Relaxed structures from a DFT study of OH on S's site in free-standing monolayer 1T-SnS2

They can include metastable forms and reference structures, such as a clean host or a free molecule. Learned potentials proposed many of the starting structures, and made any amorphous part.

A slab (HOS71Sn36, charge -1), relaxed in HSE06:
109
Lattice="21.9573 0 0 -10.9787 19.0156 0 0 0 19" pbc="T T F"
S 0.005 4.259 7.735
S 3.724 4.255 7.831
S 18.244 4.256 7.832
S -1.846 7.429 7.793
S 1.856 7.428 7.792
S 0.005 10.591 7.831
S 9.152 1.066 7.94
S 12.816 1.066 7.941
S 7.33 4.222 7.924
S 10.984 4.228 7.937
S 14.639 4.223 7.925
S 5.528 7.419 7.861
S 9.163 7.406 7.921
S 12.805 7.406 7.922
S 16.44 7.42 7.863
S -3.669 10.586 7.859
S 3.679 10.587 7.858
S 7.341 10.583 7.92
S 14.627 10.583 7.922
S -5.489 13.75 7.929
S -1.829 13.753 7.885
S 1.84 13.753 7.884
S 5.5 13.751 7.928
S -3.662 16.904 7.931
S 0.005 16.918 7.91
S 3.672 16.904 7.93
S 1.875 1.065 7.991
S 5.475 1.051 7.977
S 16.493 1.051 7.978
S 20.092 1.065 7.991
S 10.984 10.59 7.963
S 9.17 13.765 8.028
S 12.799 13.765 8.028
S -7.331 16.892 8.008
S 7.342 16.892 8.008
S 10.984 16.921 8.195
Sn -1.83 3.21 9.197
Sn 1.841 3.211 9.196
Sn 0.005 6.357 9.194
Sn -3.667 6.357 9.267
Sn 3.678 6.357 9.265
Sn -5.484 9.517 9.329
Sn -1.825 9.523 9.27
Sn 1.836 9.523 9.269
Sn 5.495 9.517 9.327
Sn -3.658 12.69 9.337
Sn 0.005 12.691 9.312
Sn 3.669 12.69 9.336
Sn 7.32 0.004 9.394
Sn 10.984 0.005 9.38
Sn 14.648 0.004 9.394
Sn 5.477 3.167 9.379
Sn 9.148 3.176 9.389
Sn 12.82 3.176 9.39
Sn 16.491 3.167 9.381
Sn 7.326 6.341 9.35
Sn 10.984 6.342 9.377
Sn 14.642 6.341 9.352
Sn 9.157 9.515 9.386
Sn 12.811 9.515 9.387
Sn -7.308 12.677 9.402
Sn 7.319 12.677 9.4
Sn -5.494 15.86 9.411
Sn -1.828 15.859 9.355
Sn 1.839 15.859 9.355
Sn 5.505 15.861 9.41
Sn 10.984 12.69 9.47
Sn -7.35 19.012 9.472
Sn 7.362 19.012 9.472
Sn -9.132 15.851 9.553
Sn 9.143 15.852 9.553
Sn -10.972 19.01 9.827
O 0.006 2.73 10.334
S -1.803 5.299 10.669
S 1.814 5.299 10.668
S -3.632 8.444 10.737
S 0.006 8.443 10.693
S 3.643 8.444 10.735
S 7.316 2.142 10.843
S 10.984 2.123 10.836
S 14.652 2.142 10.843
S 3.585 2.201 10.828
S 18.384 2.201 10.829
S 5.474 5.31 10.779
S 9.148 5.296 10.824
S 12.82 5.296 10.825
S 16.494 5.31 10.781
S 7.305 8.446 10.801
S 10.984 8.441 10.834
S 14.663 8.446 10.803
S -5.448 11.586 10.806
S -1.814 11.609 10.754
S 1.826 11.609 10.753
S 5.459 11.586 10.804
S -3.631 14.781 10.816
S 0.006 14.784 10.789
S 3.642 14.781 10.815
S -1.806 17.961 10.826
S 1.816 17.961 10.826
S 9.137 11.582 10.869
S 12.831 11.583 10.87
S -7.249 14.713 10.894
S 7.259 14.713 10.893
S -5.424 17.977 10.863
S 5.435 17.977 10.863
S 10.984 14.733 10.985
S -8.815 17.779 11.106
S 8.824 17.779 11.106
H 0.006 2.976 11.265

A slab (HOS71Sn36, net moment 1 μB), relaxed in HSE06:
109
Lattice="21.9573 0 0 -10.9787 19.0156 0 0 0 19" pbc="T T F"
S 0 4.268 7.784
S 1.876 1.108 7.85
S 5.484 1.066 7.946
S 16.474 1.067 7.946
S 20.081 1.108 7.85
S 7.327 4.23 7.949
S 3.704 4.265 7.854
S 18.253 4.265 7.854
S -1.843 7.429 7.879
S 1.842 7.429 7.878
S 5.509 7.416 7.922
S 16.448 7.416 7.923
S -3.666 10.58 7.934
S 0 10.588 7.922
S 3.667 10.58 7.933
S 5.486 13.739 7.949
S 10.979 16.791 7.876
S -7.317 16.892 7.93
S 7.318 16.892 7.93
S 9.149 1.067 7.973
S 12.808 1.067 7.973
S 10.979 4.227 7.971
S 14.631 4.23 7.95
S 9.154 7.398 7.958
S 12.804 7.398 7.959
S 7.323 10.564 7.952
S 10.979 10.559 7.96
S 14.635 10.564 7.953
S -5.486 13.739 7.95
S 9.145 13.717 7.952
S 12.813 13.717 7.952
S -1.831 13.751 7.951
S 1.831 13.751 7.95
S -3.658 16.91 7.956
S 0 16.918 7.965
S 3.658 16.91 7.955
Sn -1.83 3.216 9.203
Sn 1.831 3.216 9.203
Sn 10.979 18.919 9.239
Sn -3.666 6.356 9.334
Sn 0 6.369 9.287
Sn 3.666 6.356 9.333
Sn 3.639 0.002 9.372
Sn 7.31 0.007 9.412
Sn 10.979 0.008 9.424
Sn 14.647 0.007 9.412
Sn 18.319 0.002 9.372
Sn 5.475 3.178 9.377
Sn 9.143 3.176 9.42
Sn 12.814 3.176 9.42
Sn 16.483 3.178 9.378
Sn 7.319 6.343 9.394
Sn 10.979 6.34 9.415
Sn 14.638 6.343 9.395
Sn -5.489 9.514 9.39
Sn -1.83 9.527 9.362
Sn 1.83 9.527 9.362
Sn 5.49 9.514 9.389
Sn 9.149 9.508 9.411
Sn 12.809 9.508 9.412
Sn -7.315 12.673 9.406
Sn -3.661 12.689 9.396
Sn 0 12.693 9.392
Sn 3.661 12.689 9.395
Sn 7.316 12.673 9.405
Sn 10.979 12.672 9.41
Sn -9.138 15.828 9.393
Sn 9.138 15.828 9.392
Sn -5.494 15.855 9.397
Sn -1.832 15.859 9.41
Sn 1.832 15.859 9.41
Sn 5.494 15.855 9.397
O 0.001 2.461 10.256
S -1.792 5.25 10.73
S 1.793 5.25 10.73
S 3.547 2.155 10.779
S 18.411 2.155 10.779
S 5.461 5.286 10.819
S 16.497 5.286 10.82
S -3.642 8.439 10.814
S 0 8.442 10.79
S 3.642 8.439 10.813
S 7.307 8.448 10.85
S -1.828 11.62 10.836
S 1.828 11.62 10.835
S 5.479 11.612 10.85
S 7.316 14.785 10.85
S 10.979 14.789 10.846
S -9.106 17.931 10.831
S 9.106 17.931 10.831
S -5.509 17.977 10.842
S 5.51 17.976 10.842
S 7.283 2.131 10.856
S 10.979 2.122 10.873
S 14.674 2.131 10.856
S 9.138 5.288 10.862
S 12.819 5.288 10.863
S 14.65 8.448 10.851
S 10.979 8.45 10.864
S -5.478 11.612 10.851
S 9.148 11.613 10.861
S 12.809 11.613 10.862
S -7.316 14.786 10.85
S -3.664 14.798 10.853
S 0 14.797 10.855
S 3.664 14.798 10.853
S -1.834 17.968 10.866
S 1.834 17.968 10.866
H 0.001 2.557 11.216

A slab (HOS71Sn36, charge +1), relaxed in rev-vdW-DF2:
109
Lattice="22.0974 0 0 -11.0487 19.1369 0 0 0 19" pbc="T T F"
S 1.838 1.065 7.802
S 20.26 1.064 7.803
S 0 4.248 7.803
S 3.733 4.281 7.815
S 18.366 4.281 7.815
S 11.049 16.954 7.816
S 5.532 1.066 7.892
S 9.21 1.065 7.937
S 12.889 1.065 7.936
S 16.567 1.066 7.892
S 7.382 4.257 7.91
S 11.049 4.253 7.934
S 14.716 4.257 7.909
S -1.847 7.446 7.893
S 1.849 7.445 7.893
S 9.213 7.445 7.929
S 12.886 7.445 7.93
S 5.537 7.454 7.91
S 16.562 7.453 7.911
S -3.685 10.632 7.938
S 0.001 10.632 7.934
S 3.686 10.632 7.937
S 7.367 10.631 7.935
S 11.049 10.625 7.93
S 14.731 10.631 7.936
S -5.524 13.818 7.938
S -1.841 13.82 7.948
S 1.842 13.82 7.947
S 5.525 13.818 7.937
S 9.204 13.804 7.91
S 12.895 13.804 7.911
S -7.365 17.003 7.893
S -3.682 17.01 7.934
S 0 17.011 7.947
S 3.683 17.01 7.934
S 7.366 17.003 7.892
Sn 1.881 3.212 9.19
Sn 20.218 3.21 9.191
Sn 11.05 19.095 9.193
Sn 0.001 6.391 9.347
Sn -7.354 19.131 9.348
Sn 7.355 19.13 9.348
Sn 11.049 -0.001 9.429
Sn 5.535 3.195 9.362
Sn 9.21 3.192 9.417
Sn 12.888 3.191 9.417
Sn 16.563 3.196 9.361
Sn 3.695 6.384 9.363
Sn 7.373 6.382 9.401
Sn 11.049 6.38 9.419
Sn 14.726 6.382 9.401
Sn 18.405 6.383 9.362
Sn -1.841 9.572 9.412
Sn 1.843 9.573 9.411
Sn 5.528 9.569 9.417
Sn 9.209 9.568 9.419
Sn 12.89 9.568 9.42
Sn 16.57 9.569 9.418
Sn -3.682 12.758 9.43
Sn 0.001 12.759 9.432
Sn 3.683 12.758 9.43
Sn 7.367 12.755 9.418
Sn 11.049 12.751 9.402
Sn 14.731 12.754 9.418
Sn -5.52 15.945 9.411
Sn -1.84 15.946 9.432
Sn 1.841 15.946 9.432
Sn 5.521 15.944 9.411
Sn 9.208 15.936 9.362
Sn 12.889 15.935 9.362
Sn -3.678 19.135 9.411
Sn 3.679 19.135 9.411
O 0.001 2.125 10.217
S 3.579 2.138 10.791
S 18.519 2.137 10.791
S -1.798 5.218 10.791
S 1.799 5.218 10.791
S -9.269 18.159 10.792
S 9.269 18.158 10.792
S 7.33 2.13 10.885
S 11.05 2.128 10.909
S 14.77 2.13 10.884
S 5.498 5.3 10.86
S 9.198 5.314 10.9
S 12.901 5.314 10.9
S 16.601 5.299 10.86
S -3.667 8.47 10.885
S 0.001 8.471 10.878
S 3.668 8.471 10.885
S 7.36 8.497 10.9
S 11.049 8.505 10.906
S 14.738 8.497 10.901
S -5.525 11.693 10.91
S -1.84 11.684 10.912
S 1.842 11.684 10.911
S 5.527 11.694 10.909
S 9.211 11.704 10.901
S 12.887 11.704 10.901
S -7.387 14.915 10.886
S -3.691 14.89 10.911
S 0.001 14.884 10.919
S 3.692 14.89 10.911
S 7.388 14.915 10.885
S 11.049 14.915 10.861
S -5.553 18.091 10.877
S -1.85 18.079 10.911
S 1.851 18.079 10.911
S 5.554 18.091 10.877
H 0.001 2.124 11.198

A slab (HOS71Sn36, net moment 1 μB), relaxed in rev-vdW-DF2:
109
Lattice="22.0974 0 0 -11.0487 19.1369 0 0 0 19" pbc="T T F"
S 1.83 1.071 7.801
S 20.271 1.071 7.8
S 0.001 4.234 7.802
S 3.735 4.281 7.827
S 18.36 4.284 7.823
S 11.05 16.954 7.825
S 5.545 1.072 7.9
S 9.203 1.068 7.946
S 12.896 1.068 7.946
S 16.553 1.072 7.899
S 7.382 4.246 7.921
S 14.715 4.247 7.921
S 11.049 4.253 7.946
S 9.219 7.448 7.938
S 12.879 7.448 7.939
S -1.859 7.453 7.899
S 1.86 7.453 7.9
S 5.528 7.457 7.92
S 16.57 7.458 7.92
S -3.684 10.624 7.945
S 0 10.632 7.941
S 3.685 10.623 7.944
S 7.367 10.63 7.943
S 11.049 10.618 7.937
S 14.731 10.631 7.944
S -5.53 13.823 7.944
S 5.531 13.823 7.943
S 9.196 13.811 7.917
S 12.903 13.81 7.918
S -7.363 16.989 7.898
S -3.68 17.009 7.942
S 3.681 17.01 7.941
S 7.365 16.989 7.897
S -1.833 13.825 7.953
S 1.834 13.825 7.953
S 0.001 17.002 7.954
Sn 1.878 3.208 9.201
Sn 20.216 3.212 9.191
Sn 11.05 19.099 9.201
Sn 11.049 -0.001 9.439
Sn 5.532 3.193 9.376
Sn 9.209 3.191 9.429
Sn 12.889 3.191 9.429
Sn 16.565 3.194 9.374
Sn 0 6.386 9.357
Sn 3.691 6.382 9.375
Sn 7.37 6.381 9.413
Sn 11.049 6.38 9.43
Sn 14.728 6.381 9.413
Sn 18.406 6.383 9.374
Sn -1.84 9.57 9.42
Sn 1.841 9.57 9.42
Sn 5.527 9.568 9.426
Sn 9.208 9.568 9.427
Sn 12.89 9.568 9.428
Sn 16.571 9.569 9.427
Sn -7.366 12.756 9.426
Sn -3.682 12.757 9.437
Sn 0.001 12.758 9.439
Sn 3.683 12.757 9.436
Sn 7.367 12.756 9.425
Sn 11.049 12.754 9.41
Sn -5.521 15.946 9.419
Sn -1.84 15.946 9.44
Sn 1.841 15.946 9.439
Sn 5.523 15.946 9.418
Sn 9.209 15.94 9.372
Sn 12.89 15.939 9.372
Sn -7.358 19.132 9.356
Sn -3.68 19.135 9.421
Sn 3.682 19.135 9.42
Sn 7.36 19.133 9.355
O -0.001 2.13 10.22
S 3.583 2.151 10.807
S 18.519 2.154 10.803
S -1.814 5.21 10.804
S 1.813 5.212 10.807
S -9.279 18.147 10.805
S 9.281 18.149 10.804
S 7.331 2.128 10.897
S 11.049 2.137 10.923
S 14.767 2.129 10.897
S 5.49 5.295 10.875
S 9.206 5.311 10.913
S 12.892 5.311 10.913
S 16.608 5.295 10.874
S -3.668 8.473 10.896
S 0 8.482 10.888
S 3.668 8.473 10.895
S 7.362 8.506 10.911
S 11.049 8.506 10.915
S 14.736 8.506 10.912
S -5.534 11.689 10.92
S -1.834 11.679 10.92
S 1.835 11.679 10.92
S 5.535 11.689 10.919
S 9.205 11.699 10.91
S 12.893 11.699 10.91
S -7.386 14.913 10.894
S -3.692 14.897 10.92
S 0.001 14.883 10.927
S 3.693 14.897 10.919
S 7.387 14.913 10.893
S 11.049 14.924 10.871
S -5.543 18.084 10.888
S -1.857 18.074 10.922
S 1.859 18.074 10.921
S 5.545 18.085 10.887
H 0.002 2.128 11.2

A slab (HOS71Sn36, charge -1), relaxed in r2SCAN+rVV10:
109
Lattice="21.931 0 0 -10.9655 18.9928 0 0 0 19" pbc="T T F"
S 1.805 1.082 7.816
S 20.125 1.082 7.818
S -0.001 4.205 7.824
S 5.517 1.084 7.931
S 16.414 1.084 7.935
S 3.709 4.265 7.861
S 18.223 4.265 7.865
S -1.858 7.419 7.939
S 1.857 7.419 7.938
S 10.965 16.839 7.858
S -7.306 16.859 7.929
S 7.306 16.86 7.931
S 9.128 1.078 7.986
S 12.804 1.077 7.988
S 7.328 4.221 7.964
S 10.966 4.236 7.994
S 14.605 4.221 7.967
S 5.48 7.419 7.966
S 9.157 7.409 7.989
S 12.776 7.408 7.99
S 16.452 7.418 7.968
S -3.657 10.549 7.989
S 3.657 10.549 7.989
S 10.966 10.542 7.986
S 0 10.566 7.984
S 7.312 10.562 7.991
S 14.62 10.562 7.991
S -5.495 13.733 7.984
S -1.813 13.737 7.994
S 1.813 13.737 7.994
S 5.495 13.734 7.985
S 9.119 13.722 7.96
S 12.812 13.722 7.959
S -3.651 16.894 7.978
S 0.001 16.879 7.993
S 3.652 16.894 7.98
Sn 1.861 3.195 9.205
Sn 20.071 3.194 9.208
Sn 10.965 18.976 9.209
Sn 3.657 0.012 9.364
Sn 7.31 0.012 9.438
Sn 14.622 0.011 9.442
Sn 18.274 0.012 9.368
Sn 5.487 3.18 9.396
Sn 16.445 3.18 9.4
Sn -3.658 6.345 9.402
Sn 0 6.345 9.375
Sn 3.658 6.345 9.399
Sn 7.312 6.345 9.443
Sn 14.62 6.345 9.446
Sn -1.826 9.508 9.445
Sn 1.826 9.508 9.444
Sn 10.966 12.674 9.437
Sn -9.139 15.838 9.39
Sn -5.482 15.842 9.437
Sn 5.483 15.841 9.439
Sn 9.139 15.838 9.392
Sn 10.966 0.013 9.462
Sn 9.138 3.18 9.456
Sn 12.793 3.18 9.458
Sn 10.966 6.344 9.463
Sn -5.484 9.509 9.457
Sn 5.484 9.509 9.456
Sn 9.138 9.51 9.46
Sn 12.793 9.51 9.46
Sn -7.311 12.675 9.451
Sn -3.655 12.675 9.461
Sn 0 12.674 9.463
Sn 3.655 12.674 9.462
Sn 7.312 12.675 9.452
Sn -1.827 15.84 9.46
Sn 1.828 15.84 9.461
O -0.001 2.11 10.215
S 3.549 2.162 10.803
S 18.383 2.162 10.807
S -1.808 5.173 10.81
S 1.809 5.173 10.808
S -9.224 18.024 10.802
S 9.226 18.023 10.804
S 7.274 2.124 10.901
S 10.965 2.141 10.931
S 14.656 2.124 10.904
S 5.438 5.262 10.882
S 9.143 5.28 10.926
S 12.788 5.28 10.928
S 16.493 5.262 10.885
S -3.639 8.423 10.905
S 0 8.439 10.894
S 3.64 8.422 10.904
S 7.306 8.464 10.925
S 10.965 8.456 10.93
S 14.625 8.464 10.926
S -5.5 11.612 10.929
S -1.814 11.601 10.927
S 1.814 11.6 10.927
S 5.5 11.611 10.929
S 9.129 11.622 10.921
S 12.803 11.622 10.921
S -7.33 14.817 10.896
S -3.666 14.808 10.923
S 0 14.786 10.931
S 3.666 14.808 10.925
S 7.331 14.816 10.898
S 10.966 14.838 10.875
S -1.853 17.949 10.924
S 1.852 17.948 10.926
S -5.496 17.958 10.886
S 5.496 17.958 10.89
H 0 2.104 11.184

A slab (HOS71Sn36, charge -1), relaxed in rev-vdW-DF2:
109
Lattice="22.0974 0 0 -11.0487 19.1369 0 0 0 19" pbc="T T F"
S 1.858 1.099 7.807
S 20.239 1.1 7.807
S 0 4.266 7.795
S 3.729 4.273 7.829
S 18.368 4.273 7.83
S 11.049 16.923 7.825
S 5.517 1.093 7.908
S 16.581 1.094 7.908
S 7.38 4.264 7.932
S 14.717 4.264 7.933
S -1.834 7.485 7.901
S 1.834 7.485 7.9
S 5.551 7.483 7.926
S 16.546 7.483 7.928
S 9.215 13.824 7.93
S 12.883 13.823 7.93
S -7.365 17.003 7.911
S 7.365 17.003 7.91
S 9.221 1.089 7.959
S 12.876 1.089 7.96
S 11.049 4.247 7.959
S 9.2 7.467 7.952
S 12.898 7.467 7.953
S -3.687 10.645 7.958
S 0 10.633 7.95
S 3.686 10.645 7.956
S 7.366 10.623 7.957
S 11.049 10.628 7.954
S 14.732 10.623 7.959
S -5.51 13.843 7.958
S -1.855 13.85 7.968
S 1.854 13.85 7.968
S 5.51 13.843 7.957
S -3.682 17.001 7.956
S 0 17.02 7.972
S 3.682 17.001 7.955
Sn -1.864 3.228 9.207
Sn 1.864 3.228 9.207
Sn 11.05 19.084 9.188
Sn 3.683 0.006 9.367
Sn 7.362 0.01 9.435
Sn 14.735 0.01 9.435
Sn 18.415 0.006 9.367
Sn 5.524 3.207 9.383
Sn 9.205 3.202 9.443
Sn 12.892 3.202 9.443
Sn 16.574 3.207 9.384
Sn -3.689 6.398 9.38
Sn 0 6.406 9.355
Sn 3.689 6.398 9.378
Sn 7.367 6.392 9.425
Sn 11.049 6.389 9.445
Sn 14.731 6.392 9.427
Sn -5.525 9.58 9.442
Sn -1.841 9.587 9.43
Sn 1.841 9.587 9.429
Sn 5.525 9.58 9.44
Sn 9.207 9.577 9.446
Sn 12.89 9.577 9.447
Sn -7.366 12.763 9.445
Sn 7.366 12.764 9.444
Sn 11.049 12.759 9.428
Sn -9.205 15.942 9.385
Sn 9.206 15.943 9.385
Sn -5.524 15.957 9.435
Sn 5.525 15.957 9.434
Sn 11.049 0.011 9.455
Sn -3.683 12.771 9.454
Sn 0 12.773 9.455
Sn 3.683 12.771 9.453
Sn -1.842 15.96 9.458
Sn 1.842 15.96 9.457
O 0 2.218 10.226
S 3.568 2.159 10.812
S 18.529 2.159 10.813
S -1.779 5.216 10.813
S 1.78 5.216 10.812
S -9.253 18.132 10.817
S 9.252 18.131 10.818
S 11.048 2.144 10.936
S 7.323 2.162 10.911
S 14.774 2.162 10.911
S 5.509 5.296 10.886
S 9.183 5.312 10.929
S 12.913 5.312 10.929
S 16.588 5.296 10.888
S -3.667 8.508 10.91
S 0 8.491 10.895
S 3.668 8.508 10.908
S 7.358 8.51 10.926
S 11.048 8.531 10.935
S 14.739 8.51 10.928
S -5.511 11.687 10.94
S -1.854 11.683 10.938
S 1.855 11.683 10.937
S 5.511 11.686 10.938
S 9.225 11.695 10.932
S 12.872 11.695 10.933
S -7.389 14.941 10.913
S -3.694 14.906 10.938
S 0 14.915 10.947
S 3.694 14.905 10.937
S 7.389 14.941 10.912
S 11.049 14.925 10.884
S -5.574 18.087 10.904
S -1.84 18.079 10.94
S 1.84 18.079 10.94
S 5.574 18.087 10.904
H 0 2.256 11.205
